Relaxed structures from a DFT study of the coincidence interface of RuAl(110) with Al-terminated α-Al2O3(0001)

They can include metastable forms and reference structures, such as a clean host or a free molecule. Learned potentials proposed many of the starting structures, and made any amorphous part.

A slab (Al90O60Ru50), relaxed in r2SCAN with the first 200 atoms held:
200
Lattice="0 8.4365 0 -11.931 -4.2182 0 0 0 30.3763" pbc="T T F"
Ru -8.433 2.873 4.983
Al -6.939 4.98 5.012
Al -9.923 -3.455 5.013
Ru -11.412 -1.347 4.981
Ru -8.431 -1.346 4.985
Ru -5.446 -1.347 4.986
Al -9.925 0.763 5.01
Al -6.938 0.763 5.008
Al -3.955 0.762 5.012
Al -0.975 0.764 5.012
Ru -11.414 2.872 4.986
Ru -5.447 2.87 4.984
Ru -2.467 2.872 4.984
Al -3.958 4.981 5.012
Al -0.973 4.979 5.009
Ru -2.465 7.09 4.987
Ru -11.414 -3.459 7.099
Al -9.928 -1.347 7.076
Al -6.936 -1.347 7.071
Al -3.955 -1.347 7.085
Ru -11.415 0.764 7.098
Ru -8.432 0.76 7.093
Ru -5.447 0.763 7.096
Ru -2.463 0.763 7.102
Al -9.919 2.871 7.078
Al -6.945 2.871 7.07
Al -3.958 2.871 7.071
Al -0.967 2.872 7.07
Ru -8.431 4.981 7.099
Ru -5.449 4.98 7.1
Ru -2.465 4.979 7.096
Al -0.978 7.089 7.074
Al -9.929 -3.457 9.204
Ru -11.416 -1.342 9.18
Ru -8.43 -1.349 9.171
Ru -5.45 -1.349 9.182
Al -9.917 0.764 9.198
Al -6.943 0.762 9.191
Al -3.961 0.761 9.203
Al -0.962 0.762 9.208
Ru -11.417 2.869 9.176
Ru -8.429 2.874 9.18
Ru -5.454 2.875 9.166
Ru -2.461 2.865 9.164
Al -6.943 4.981 9.205
Al -3.946 4.982 9.197
Al -0.983 4.981 9.2
Ru -2.46 7.094 9.189
Al -3.957 2.864 11.242
Ru -11.405 -3.431 11.338
Al -6.954 -1.354 11.278
Al -9.889 -1.341 11.269
Al -3.957 -1.344 11.297
Ru -11.418 0.745 11.305
Ru -8.42 0.785 11.312
Ru -5.47 0.77 11.304
Ru -2.457 0.768 11.311
Al -9.957 2.869 11.277
Al -6.927 2.879 11.295
Al -0.994 2.87 11.283
Ru -8.442 4.96 11.323
Ru -5.436 4.973 11.306
Ru -2.466 4.969 11.325
Al -0.952 7.09 11.3
Ru -11.434 -1.342 13.387
Ru -8.44 -1.346 13.413
Ru -5.483 -1.349 13.392
Al -3.993 0.73 13.351
Al -0.942 0.73 13.423
Al -9.923 0.764 13.375
Ru -8.422 2.865 13.406
Ru -5.419 2.865 13.419
Ru -2.482 2.862 13.43
Al -6.927 4.986 13.367
Al -3.964 5.003 13.429
Al -0.953 5.002 13.416
Ru -2.445 7.083 13.394
Al -9.926 -3.457 13.462
Al -6.947 0.756 13.45
Ru -11.378 2.868 13.453
Al -9.994 -1.39 15.414
Al -3.974 -1.358 15.385
Ru -2.535 0.757 15.425
Al -6.938 -1.294 15.535
Ru -11.356 0.757 15.533
Ru -0.95 2.826 15.481
Ru -6.951 2.898 15.529
Al -3.987 2.894 15.545
Ru -8.335 5.026 15.55
Al -0.992 7.066 15.511
Ru -8.544 0.717 15.596
Ru -5.415 0.74 15.591
Al -9.82 2.915 15.556
Ru -5.493 4.991 15.556
Ru -2.433 4.962 15.557
Ru -11.438 -3.532 15.743
Al -7.007 1.379 17.521
Al -3.873 5.37 17.478
Al -9.469 -2.879 17.621
Al -2.121 1.556 17.617
Al -0.986 4.456 17.654
Al -4.621 0.047 17.916
Al -9.495 0.152 17.937
Al -6.937 4.312 17.921
Al -11.755 4.139 18.097
O -3.848 6.941 18.623
O -8.752 -1.442 18.71
O -11.156 0.07 18.72
O -1.361 2.815 18.663
O -6.289 0.139 18.802
O -1.508 0.184 18.811
O -8.491 1.443 18.827
O -3.665 1.468 18.773
O -6.304 2.71 18.771
O -8.656 4.362 18.82
O -1.322 5.747 18.84
O -10.858 -2.823 18.908
O -10.974 2.776 18.885
O -4.044 4.352 18.884
O -6.23 5.685 18.862
Al -7.089 -1.359 19.595
Al -4.646 2.852 19.614
Al -2.272 7.039 19.619
Al -11.779 -1.385 19.686
Al -9.379 2.859 19.66
Al -11.797 1.489 20.003
Al -4.758 5.602 20.083
Al -9.448 -2.807 20.236
Al -7.043 1.431 20.166
Al -2.293 1.398 20.228
O -5.593 -1.373 20.939
O -7.796 -0.096 20.943
O -3.04 -0.106 20.932
O -5.377 1.537 20.947
O -3.185 2.836 20.947
O -0.608 4.131 20.94
O -3.047 5.788 20.935
O -7.807 -2.658 20.997
O -10.351 -1.369 20.986
O -10.157 1.535 20.959
O -0.624 1.553 20.973
O -7.962 2.842 20.977
O -10.151 4.129 21.027
O -5.43 4.098 20.99
O -0.819 7.089 20.963
Al -2.278 4.282 21.74
Al -4.684 0.012 21.803
Al -9.446 0.05 21.817
Al -11.831 4.24 21.83
Al -7.059 4.253 21.83
Al -7.055 -1.392 22.249
Al -2.281 7.037 22.242
Al -11.832 -1.366 22.279
Al -9.445 2.822 22.276
Al -4.669 2.832 22.255
O -11.094 -2.877 23.145
O -3.918 -1.278 23.133
O -10.919 0.022 23.143
O -6.154 0.014 23.121
O -1.385 0.017 23.129
O -8.7 1.333 23.138
O -3.929 1.33 23.119
O -1.53 2.934 23.141
O -3.763 4.235 23.111
O -6.321 5.553 23.135
O -1.545 5.55 23.11
O -8.685 -1.277 23.158
O -11.078 2.935 23.161
O -6.3 2.925 23.163
O -8.533 4.225 23.154
Al -11.842 1.432 24.142
Al -2.295 1.431 24.141
Al -4.679 5.646 24.129
Al -9.454 -2.786 24.158
Al -7.065 1.431 24.153
Al -9.455 0.018 24.427
Al -4.68 0.017 24.406
Al -11.845 4.239 24.428
Al -7.071 4.233 24.432
Al -2.299 4.234 24.379
O -5.387 -1.425 25.249
O -3.006 2.796 25.245
O -3.163 5.584 25.24
O -10.168 -1.422 25.272
O -7.863 0.119 25.276
O -3.095 0.118 25.265
O -10.323 1.372 25.27
O -5.545 1.365 25.26
O -0.782 1.371 25.269
O -7.777 2.791 25.279
O -10.255 4.337 25.283
O -5.478 4.338 25.27
O -0.715 4.339 25.256
O -7.936 5.588 25.274
O -0.624 7.011 25.262
Al -11.862 -1.381 25.373
Al -7.079 -1.386 25.362
Al -9.47 2.834 25.388
Al -4.697 2.833 25.362
Al -2.316 7.048 25.364

A slab (Al90O60Ru50), relaxed in r2SCAN with the first 200 atoms held:
200
Lattice="0 8.4365 0 -11.931 -4.2182 0 0 0 30.3763" pbc="T T F"
Ru -8.384 2.896 4.982
Al -6.889 5.005 5.005
Al -9.873 -3.431 5.008
Ru -11.363 -1.324 4.977
Ru -8.381 -1.323 4.978
Ru -5.393 -1.323 4.976
Al -9.875 0.786 5.01
Al -6.889 0.785 5.006
Al -3.902 0.785 5.009
Al -0.923 0.787 5.009
Ru -11.363 2.895 4.985
Ru -5.399 2.895 4.979
Ru -2.414 2.895 4.981
Al -3.904 5.004 5.006
Al -0.92 5.003 5.009
Ru -2.409 7.114 4.983
Ru -11.364 -3.434 7.096
Al -9.877 -1.323 7.066
Al -6.885 -1.323 7.058
Al -3.9 -1.325 7.07
Ru -11.363 0.788 7.1
Ru -8.382 0.785 7.093
Ru -5.396 0.785 7.093
Ru -2.412 0.786 7.098
Al -9.871 2.895 7.078
Al -6.892 2.894 7.07
Al -3.908 2.894 7.064
Al -0.917 2.895 7.069
Ru -8.381 5.004 7.092
Ru -5.397 5.003 7.092
Ru -2.412 5.002 7.093
Al -0.924 7.113 7.079
Al -9.884 -3.436 9.196
Ru -11.362 -1.318 9.171
Ru -8.377 -1.326 9.154
Ru -5.398 -1.328 9.163
Al -9.868 0.788 9.202
Al -6.894 0.786 9.189
Al -3.91 0.783 9.197
Al -0.906 0.782 9.207
Ru -11.364 2.89 9.186
Ru -8.38 2.897 9.181
Ru -5.399 2.896 9.168
Ru -2.416 2.887 9.16
Al -6.892 5.001 9.191
Al -3.893 5.003 9.189
Al -0.932 5.004 9.202
Ru -2.413 7.117 9.184
Al -9.835 -1.315 11.252
Al -6.897 -1.332 11.259
Al -3.919 -1.324 11.286
Ru -11.369 0.763 11.32
Ru -8.375 0.784 11.316
Ru -5.416 0.78 11.288
Ru -2.405 0.782 11.302
Al -9.89 2.891 11.297
Al -6.883 2.895 11.289
Al -3.901 2.884 11.263
Al -0.952 2.892 11.26
Ru -8.4 5.003 11.298
Ru -5.384 4.999 11.278
Ru -2.417 4.997 11.323
Al -0.902 7.113 11.303
Ru -11.348 -3.399 11.352
Al -3.947 0.762 13.339
Al -6.884 4.989 13.324
Ru -11.363 -1.311 13.4
Ru -8.425 -1.336 13.43
Ru -5.459 -1.338 13.375
Al -0.903 0.746 13.419
Al -9.87 0.813 13.385
Al -6.888 0.785 13.44
Ru -8.377 2.895 13.393
Ru -5.348 2.89 13.375
Ru -2.367 2.882 13.438
Al -3.924 5.002 13.433
Al -0.915 5.032 13.419
Ru -2.429 7.102 13.385
Al -9.857 -3.458 13.483
Ru -11.351 2.895 13.473
Al -3.962 -1.372 15.382
Ru -2.485 0.797 15.419
Al -6.853 2.814 15.37
Ru -10.027 -1.356 15.532
Al -6.922 -1.237 15.533
Ru -11.331 0.827 15.543
Ru -0.754 2.803 15.501
Al -3.918 2.935 15.502
Al -1.032 7.081 15.51
Ru -8.469 0.758 15.568
Ru -5.335 0.757 15.622
Al -9.744 2.912 15.556
Ru -8.209 5.003 15.551
Ru -5.532 4.998 15.562
Ru -2.381 4.955 15.551
Ru -11.381 -3.61 15.739
Al -7.065 1.292 17.542
Al -3.874 5.326 17.461
Al -9.562 -2.829 17.565
Al -2.249 1.566 17.635
Al -0.998 4.497 17.651
Al -9.594 0.095 17.884
Al -4.696 0.021 17.95
Al -7.025 4.384 17.962
Al -11.834 4.147 18.096
O -1.412 2.838 18.587
O -3.914 6.924 18.629
O -8.819 -1.455 18.744
O -11.23 0.091 18.739
O -6.399 2.722 18.688
O -6.364 0.126 18.837
O -1.596 0.193 18.811
O -8.576 1.414 18.815
O -3.748 1.464 18.801
O -8.743 4.372 18.804
O -1.398 5.753 18.849
O -10.947 -2.818 18.893
O -11.062 2.783 18.889
O -4.125 4.345 18.882
O -6.3 5.708 18.903
Al -7.178 -1.363 19.637
Al -9.458 2.855 19.636
Al -4.749 2.854 19.604
Al -2.345 7.038 19.626
Al -11.866 -1.383 19.672
Al -11.872 1.492 20.008
Al -4.829 5.609 20.079
Al -9.53 -2.803 20.206
Al -7.149 1.416 20.175
Al -2.394 1.381 20.256
O -3.134 -0.117 20.943
O -5.475 1.543 20.935
O -3.273 2.834 20.949
O -0.699 4.126 20.935
O -3.129 5.784 20.94
O -7.896 -2.66 21.008
O -10.442 -1.373 20.982
O -5.676 -1.372 20.962
O -7.884 -0.099 20.963
O -10.238 1.537 20.962
O -0.718 1.554 20.963
O -8.044 2.842 20.959
O -10.233 4.133 21.019
O -5.52 4.095 20.978
O -0.905 7.092 20.968
Al -2.363 4.278 21.741
Al -11.91 -4.193 21.824
Al -9.541 0.045 21.817
Al -4.778 0.014 21.814
Al -7.148 4.252 21.828
Al -2.369 7.034 22.248
Al -11.92 -1.367 22.271
Al -7.143 -1.396 22.267
Al -9.535 2.822 22.265
Al -4.758 2.836 22.251
O -11.184 -2.878 23.14
O -4.005 -1.28 23.145
O -11.009 0.02 23.141
O -6.243 0.015 23.129
O -1.475 0.018 23.128
O -8.788 1.335 23.14
O -4.021 1.328 23.114
O -1.619 2.933 23.138
O -3.853 4.235 23.112
O -6.407 5.548 23.14
O -1.632 5.548 23.112
O -8.776 -1.279 23.164
O -11.166 2.936 23.158
O -6.389 2.924 23.16
O -8.62 4.22 23.151
Al -2.384 1.43 24.14
Al -4.768 5.644 24.135
Al 0.001 5.649 24.141
Al -9.544 -2.787 24.155
Al -7.155 1.43 24.156
Al -9.544 0.017 24.427
Al -4.77 0.015 24.414
Al -0.004 0.02 24.424
Al -7.159 4.232 24.431
Al -2.387 4.233 24.379
O -3.095 2.794 25.243
O -3.251 5.582 25.244
O -10.258 -1.424 25.272
O -5.479 -1.427 25.257
O -7.953 0.117 25.28
O -3.184 0.118 25.267
O -10.413 1.37 25.268
O -5.634 1.365 25.263
O -0.872 1.37 25.267
O -7.865 2.79 25.279
O -10.345 4.337 25.277
O -5.567 4.336 25.274
O -0.804 4.337 25.256
O -8.026 5.586 25.274
O -0.714 7.011 25.258
Al -7.171 -1.388 25.377
Al -9.559 2.834 25.375
Al -4.785 2.832 25.365
Al -0.02 2.835 25.372
Al -2.406 7.048 25.364

A slab (Al90O60Ru50), relaxed in r2SCAN with the first 200 atoms held:
200
Lattice="0 8.4365 0 -11.931 -4.2182 0 0 0 30.3763" pbc="T T F"
Ru -8.46 2.86 4.975
Al -6.967 4.968 5.009
Al -9.951 -3.467 5.006
Ru -11.442 -1.359 4.973
Ru -8.456 -1.357 4.98
Ru -5.478 -1.359 4.984
Al -1.008 0.75 5.008
Al -9.953 0.751 5.003
Al -6.967 0.751 5.007
Al -3.988 0.751 5.01
Ru -11.448 2.86 4.972
Ru -5.479 2.857 4.976
Ru -2.497 2.859 4.978
Al -3.99 4.966 5.007
Al -1.005 4.969 5.004
Ru -2.501 7.077 4.982
Ru -11.444 -3.47 7.092
Al -9.951 -1.36 7.065
Al -6.969 -1.359 7.075
Al -3.985 -1.359 7.077
Ru -8.462 0.749 7.091
Ru -5.478 0.748 7.097
Ru -11.444 0.75 7.091
Ru -2.497 0.75 7.099
Al -9.957 2.859 7.054
Al -6.968 2.859 7.065
Al -3.992 2.859 7.064
Al -0.998 2.859 7.058
Ru -8.461 4.967 7.094
Ru -5.478 4.971 7.098
Ru -2.497 4.968 7.091
Al -1.008 7.077 7.068
Al -9.957 -3.466 9.193
Ru -11.443 -1.355 9.165
Ru -8.462 -1.36 9.175
Ru -5.476 -1.362 9.183
Al -9.95 0.748 9.192
Al -6.967 0.749 9.195
Al -3.998 0.747 9.207
Al -0.993 0.748 9.198
Ru -11.442 2.855 9.163
Ru -8.472 2.861 9.155
Ru -5.48 2.864 9.163
Ru -2.49 2.852 9.151
Al -6.97 4.97 9.202
Al -3.979 4.971 9.201
Al -1.014 4.969 9.191
Ru -2.493 7.082 9.183
Al -7.018 2.865 11.24
Al -3.952 2.853 11.234
Ru -11.43 -3.472 11.309
Al -9.958 -1.356 11.279
Al -6.961 -1.363 11.279
Al -3.999 -1.356 11.299
Ru -11.452 0.749 11.287
Ru -2.489 0.747 11.304
Ru -8.454 0.752 11.304
Ru -5.497 0.779 11.332
Al -9.957 2.853 11.276
Al -1.005 2.853 11.258
Ru -5.47 4.94 11.325
Ru -8.472 4.969 11.312
Ru -2.492 4.965 11.322
Al -0.977 7.078 11.287
Ru -11.478 -1.368 13.362
Ru -8.467 -1.355 13.384
Ru -5.506 -1.354 13.439
Al -9.967 0.743 13.367
Al -3.996 0.705 13.384
Al -0.964 0.734 13.398
Ru -11.395 2.85 13.416
Ru -5.479 2.846 13.36
Ru -8.419 2.856 13.437
Ru -2.565 2.858 13.413
Al -6.978 4.997 13.379
Al -3.991 5.006 13.434
Al -0.976 4.968 13.43
Ru -2.447 7.07 13.383
Al -9.954 -3.469 13.454
Al -6.999 0.73 13.468
Al -9.97 -1.399 15.366
Al -3.893 -1.325 15.399
Ru -2.495 0.793 15.434
Al -1.006 2.85 15.412
Ru -6.79 2.921 15.506
Ru -4.167 2.877 15.471
Al -0.952 7.046 15.495
Al -7.1 -1.29 15.555
Ru -11.377 0.705 15.572
Ru -5.447 0.67 15.65
Ru -8.589 0.781 15.574
Al -9.933 2.928 15.555
Ru -2.501 4.948 15.57
Ru -8.353 4.966 15.554
Ru -5.506 5.1 15.582
Ru -11.453 -3.487 15.692
Al -7.163 1.417 17.526
Al -3.932 5.379 17.502
Al -9.635 -2.858 17.586
Al -2.407 1.664 17.632
Al -1.088 4.592 17.657
Al -9.669 0.205 17.919
Al -7.099 4.413 17.923
Al -4.819 0.045 17.972
Al -0.035 0.018 18.071
O -1.515 2.917 18.569
O -8.936 -1.385 18.697
O -11.33 0.159 18.732
O -4.016 6.975 18.655
O -6.479 0.197 18.826
O -1.718 0.274 18.826
O -8.681 1.507 18.822
O -3.877 1.521 18.797
O -6.501 2.779 18.755
O -8.841 4.428 18.826
O -11.051 -2.748 18.89
O -11.181 2.87 18.886
O -4.226 4.402 18.908
O -6.412 5.759 18.888
O -1.508 5.831 18.858
Al -7.292 -1.301 19.612
Al -9.576 2.93 19.648
Al -4.854 2.912 19.626
Al -2.45 7.114 19.644
Al -0.046 2.904 19.665
Al -0.051 5.79 20.015
Al -4.942 5.671 20.085
Al -9.648 -2.738 20.216
Al -7.25 1.496 20.173
Al -2.497 1.438 20.258
O -7.997 -0.03 20.949
O -0.807 4.196 20.932
O -8.008 -2.589 21
O -10.549 -1.301 20.978
O -5.787 -1.307 20.955
O -3.244 -0.051 20.953
O -10.351 1.609 20.96
O -5.58 1.604 20.954
O -0.823 1.625 20.966
O -8.159 2.91 20.976
O -3.377 2.891 20.954
O -10.346 4.202 21.027
O -5.625 4.162 20.995
O -3.236 5.85 20.953
O -1.014 7.162 20.978
Al -2.472 4.342 21.745
Al -9.646 0.116 21.816
Al -4.889 0.076 21.821
Al -0.09 0.096 21.832
Al -7.258 4.322 21.83
Al -7.254 -1.326 22.257
Al -9.641 2.892 22.273
Al -4.868 2.898 22.263
Al -0.097 2.922 22.27
Al -2.479 7.098 22.259
O -11.293 -2.808 23.143
O -11.117 0.09 23.14
O -6.353 0.079 23.131
O -1.583 0.086 23.134
O -8.897 1.401 23.14
O -4.128 1.395 23.127
O -1.725 3.001 23.141
O -3.96 4.3 23.118
O -6.519 5.618 23.141
O -1.739 5.615 23.119
O -8.885 -1.209 23.16
O -4.115 -1.214 23.15
O -11.274 3.004 23.163
O -6.498 2.991 23.169
O -8.73 4.292 23.155
Al -2.493 1.497 24.146
Al -4.877 5.711 24.139
Al -0.107 5.717 24.145
Al -9.652 -2.718 24.157
Al -7.264 1.498 24.159
Al -9.653 0.086 24.426
Al -4.879 0.082 24.421
Al -0.113 0.087 24.43
Al -7.269 4.3 24.434
Al -2.496 4.3 24.384
O -3.203 2.862 25.249
O -3.36 5.649 25.248
O -8.136 -2.781 25.276
O -10.365 -1.355 25.271
O -5.588 -1.36 25.261
O -8.063 0.186 25.28
O -3.292 0.184 25.275
O -10.521 1.438 25.269
O -5.743 1.432 25.269
O -0.98 1.438 25.272
O -7.976 2.858 25.283
O -10.454 4.406 25.282
O -5.676 4.405 25.276
O -0.911 4.405 25.26
O -0.822 7.079 25.264
Al -7.28 -1.319 25.371
Al -9.669 2.903 25.384
Al -4.894 2.9 25.368
Al -0.128 2.903 25.372
Al -2.514 7.114 25.374

A slab (Al90O60Ru50), relaxed in r2SCAN with the first 200 atoms held:
200
Lattice="0 8.4365 0 -11.931 -4.2182 0 0 0 30.3763" pbc="T T F"
Ru -8.426 2.863 4.979
Al -6.937 4.97 5.013
Al -9.92 -3.466 5.011
Ru -11.412 -1.356 4.979
Ru -8.427 -1.355 4.983
Ru -5.447 -1.357 4.985
Al -9.921 0.754 5.005
Al -6.935 0.754 5.009
Al -3.954 0.752 5.013
Al -0.974 0.754 5.012
Ru -11.413 2.862 4.979
Ru -5.444 2.861 4.985
Ru -2.465 2.863 4.984
Al -3.957 4.972 5.009
Al -0.972 4.971 5.005
Ru -2.466 7.081 4.981
Ru -11.412 -3.469 7.098
Al -9.926 -1.357 7.07
Al -6.936 -1.357 7.072
Al -3.953 -1.357 7.075
Ru -8.427 0.75 7.092
Ru -11.412 0.754 7.093
Ru -5.445 0.753 7.098
Ru -2.464 0.753 7.103
Al -9.913 2.861 7.063
Al -6.939 2.862 7.075
Al -3.957 2.861 7.073
Al -0.967 2.861 7.071
Ru -8.429 4.972 7.099
Ru -5.447 4.971 7.099
Ru -2.465 4.969 7.094
Al -0.979 7.079 7.066
Al -9.926 -3.466 9.203
Ru -11.411 -1.353 9.18
Ru -8.433 -1.359 9.17
Ru -5.444 -1.357 9.175
Al -9.914 0.752 9.189
Al -6.939 0.754 9.197
Al -3.957 0.753 9.211
Al -0.964 0.751 9.206
Ru -11.412 2.858 9.155
Ru -8.43 2.864 9.174
Ru -5.448 2.865 9.176
Ru -2.46 2.856 9.171
Al -6.94 4.971 9.206
Al -3.946 4.971 9.2
Al -0.981 4.97 9.193
Ru -2.463 7.084 9.176
Ru -11.408 -3.456 11.325
Al -9.897 -1.359 11.288
Al -6.954 -1.359 11.257
Al -3.965 -1.351 11.294
Ru -11.412 0.739 11.287
Ru -2.453 0.73 11.323
Ru -8.428 0.771 11.307
Ru -5.462 0.753 11.325
Al -9.958 2.86 11.262
Al -6.933 2.866 11.29
Al -3.943 2.857 11.26
Al -0.989 2.859 11.282
Ru -8.44 4.951 11.322
Ru -5.434 4.974 11.319
Ru -2.46 4.99 11.321
Al -0.929 7.077 11.264
Ru -11.409 -1.373 13.363
Ru -8.39 -1.35 13.41
Ru -5.451 -1.348 13.437
Al -9.941 0.736 13.381
Al -0.947 0.749 13.441
Al -6.96 0.763 13.43
Al -3.975 0.765 13.378
Ru -11.404 2.855 13.424
Ru -8.454 2.855 13.397
Ru -5.454 2.865 13.424
Ru -2.486 2.865 13.392
Al -6.932 4.976 13.368
Al -3.956 4.968 13.428
Al -0.927 4.954 13.419
Ru -2.441 7.058 13.395
Al -9.929 -3.46 13.459
Al -9.953 -1.39 15.383
Al -0.927 2.818 15.393
Ru -3.91 -1.311 15.481
Ru -2.533 0.771 15.482
Al -9.881 2.909 15.541
Ru -7.005 2.911 15.523
Al -3.993 2.892 15.516
Ru -2.41 4.931 15.55
Ru -5.479 4.985 15.521
Al -0.985 7.064 15.52
Al -6.921 -1.296 15.568
Ru -11.353 0.723 15.577
Ru -8.541 0.732 15.584
Ru -5.463 0.777 15.565
Ru -8.329 5.024 15.556
Ru -11.405 -3.515 15.719
Al -3.869 5.445 17.448
Al -7.04 1.411 17.521
Al -9.52 -2.852 17.607
Al -2.198 1.581 17.656
Al -1.015 4.534 17.667
Al -4.645 0.023 17.886
Al -9.535 0.181 17.927
Al -6.993 4.348 17.912
Al -11.806 4.191 18.087
O -1.374 2.877 18.59
O -8.797 -1.407 18.7
O -11.193 0.124 18.725
O -3.892 6.962 18.689
O -6.321 0.166 18.776
O -1.553 0.232 18.847
O -8.531 1.478 18.818
O -3.717 1.489 18.775
O -6.347 2.747 18.758
O -8.704 4.398 18.817
O -4.087 4.394 18.845
O -6.276 5.723 18.838
O -10.905 -2.779 18.909
O -11.024 2.826 18.887
O -1.364 5.805 18.851
Al -7.132 -1.325 19.581
Al -4.686 2.897 19.592
Al -2.309 7.078 19.649
Al -11.827 -1.341 19.674
Al -9.424 2.896 19.652
Al -11.835 1.537 20.008
Al -4.787 5.651 20.051
Al -9.495 -2.767 20.226
Al -7.084 1.47 20.16
Al -2.347 1.409 20.262
O -5.64 -1.338 20.931
O -7.838 -0.057 20.932
O -5.42 1.573 20.94
O -3.224 2.872 20.933
O -0.655 4.169 20.931
O -3.084 5.817 20.945
O -7.851 -2.621 20.986
O -10.396 -1.328 20.981
O -3.087 -0.079 20.956
O -10.198 1.577 20.956
O -0.672 1.597 20.971
O -8.003 2.881 20.968
O -5.465 4.138 20.969
O -10.194 4.17 21.027
O -0.86 7.128 20.978
Al -2.321 4.315 21.741
Al -11.87 -4.155 21.832
Al -4.738 0.044 21.803
Al -9.487 0.088 21.809
Al -7.096 4.292 21.814
Al -7.099 -1.358 22.237
Al -4.713 2.868 22.242
Al -11.873 -1.325 22.272
Al -9.486 2.863 22.27
Al -2.325 7.068 22.256
O -11.138 -2.838 23.142
O -8.728 -1.238 23.148
O -3.964 -1.245 23.138
O -6.197 0.048 23.114
O -10.963 0.062 23.139
O -1.427 0.055 23.133
O -8.741 1.371 23.13
O -3.972 1.368 23.115
O -1.573 2.973 23.136
O -8.575 4.264 23.146
O -3.806 4.268 23.107
O -6.363 5.588 23.125
O -1.585 5.586 23.116
O -11.118 2.974 23.162
O -6.343 2.963 23.151
Al -11.883 1.47 24.143
Al -7.108 1.468 24.144
Al -2.339 1.468 24.141
Al -4.723 5.682 24.126
Al -9.496 -2.748 24.15
Al -11.888 -4.161 24.43
Al -9.498 0.056 24.418
Al -4.723 0.052 24.405
Al -7.114 4.271 24.418
Al -2.341 4.27 24.379
O -5.433 -1.389 25.247
O -3.049 2.832 25.243
O -3.207 5.62 25.24
O -7.979 -2.811 25.264
O -10.208 -1.384 25.265
O -7.906 0.157 25.268
O -3.139 0.154 25.264
O -10.363 1.409 25.266
O -5.589 1.402 25.252
O -0.825 1.409 25.269
O -7.819 2.829 25.268
O -10.297 4.377 25.28
O -5.522 4.375 25.261
O -0.756 4.375 25.257
O -0.668 7.049 25.264
Al -11.902 -1.345 25.371
Al -7.124 -1.348 25.357
Al -9.511 2.873 25.38
Al -4.74 2.87 25.35
Al -2.36 7.084 25.369
